Relaxed point defects in TiSiN2 (Pmma)

Each is one defect in a periodic cell, named by the atoms that it adds and removes. Nearby atoms may have rearranged, and its site needn't be the most stable one. Unless it was free, the lattice is the bulk crystal's, which may come from another functional.

One N vacancy (N47Si24Ti24, net moment 0.1 μB), relaxed in r2SCAN:
95
Lattice="0 8.6939 -5.2132 0 -17.3879 0 -10.297 0 0" pbc="T T T"
Ti -2.563 -1.452 -5.155
Ti -2.555 1.448 -5.159
Ti -2.563 4.348 -5.155
Ti -2.483 -7.246 -5.127
Ti -2.528 -4.402 -5.143
Ti -2.528 7.299 -5.143
N -9.159 -8.708 -4.602
N -6.269 -8.69 -4.571
N -9.159 -5.784 -4.602
N -6.269 -5.801 -4.571
N -6.279 -2.897 -4.572
N -6.313 0.005 -4.593
N -6.313 2.891 -4.593
N -6.279 5.793 -4.572
N -9.161 -2.928 -4.545
N -9.111 -0.05 -4.453
N -9.111 2.946 -4.453
N -9.161 5.825 -4.545
Si -0.501 -0.01 -4.15
Si -0.501 2.907 -4.15
Si -4.591 -8.689 -4.139
Si -4.591 -5.802 -4.139
Si -4.6 -2.908 -4.132
Si -0.54 -2.933 -4.106
Si -4.636 0.001 -4.142
Si -4.636 2.895 -4.142
Si -4.6 5.804 -4.132
Si -0.54 5.83 -4.106
N -1.177 -7.246 -3.467
N -1.162 1.448 -3.468
N -3.969 -10.141 -3.418
N -1.142 -10.096 -3.407
Si -0.106 -8.651 -3.406
N -3.967 -7.246 -3.417
Si -0.106 -5.841 -3.406
N -3.969 -4.35 -3.418
N -1.142 -4.396 -3.407
N -1.171 -1.459 -3.438
N -3.987 -1.446 -3.434
N -3.991 1.448 -3.439
N -3.987 4.343 -3.434
N -1.171 4.356 -3.438
Ti -7.781 -8.76 -2.857
Ti -7.781 -5.732 -2.857
Ti -7.719 -11.605 -2.813
Ti -7.719 -2.886 -2.813
Ti -7.761 -0.012 -2.794
Ti -7.761 2.908 -2.794
Ti -2.568 -11.587 -2.358
Ti -2.574 -8.698 -2.384
Ti -2.574 -5.794 -2.384
Ti -2.568 -2.904 -2.358
Ti -2.583 -0.041 -2.42
Ti -2.583 2.938 -2.42
N -6.312 -13.04 -1.785
N -6.326 -10.136 -1.771
N -6.386 -7.246 -1.784
N -6.326 -4.355 -1.771
N -6.312 -1.452 -1.785
N -6.329 1.448 -1.79
N -9.149 -13.103 -1.732
N -9.069 -10.278 -1.722
N -9.069 -4.213 -1.722
N -9.149 -1.388 -1.732
N -9.177 1.448 -1.703
Si -9.669 -8.613 -1.176
Si -9.669 -5.879 -1.176
Si -5.686 -14.496 -1.081
Si -9.78 -11.656 -1.051
Si -5.676 -11.591 -1.075
Si -5.694 -8.679 -1.087
Si -5.694 -5.813 -1.087
Si -5.676 -2.901 -1.075
Si -9.78 -2.835 -1.051
Si -5.686 0.005 -1.081
Si -9.914 -14.514 -1.003
Si -9.914 0.023 -1.003
N -1.303 -14.502 -0.831
N -1.303 0.011 -0.831
N -4.003 -14.504 -0.645
N -4.001 -11.605 -0.63
N -1.147 -11.622 -0.616
N -4.021 -8.69 -0.64
N -1.099 -8.704 -0.629
N -4.021 -5.801 -0.64
N -1.099 -5.787 -0.629
N -4.001 -2.887 -0.63
N -1.147 -2.869 -0.616
N -4.003 0.012 -0.645
Ti -7.713 -13.056 -0.051
Ti -7.853 -7.246 -0.074
Ti -7.713 -1.436 -0.051
Ti -7.731 -15.94 -0.05
Ti -7.748 -10.16 -0.039
Ti -7.748 -4.332 -0.039
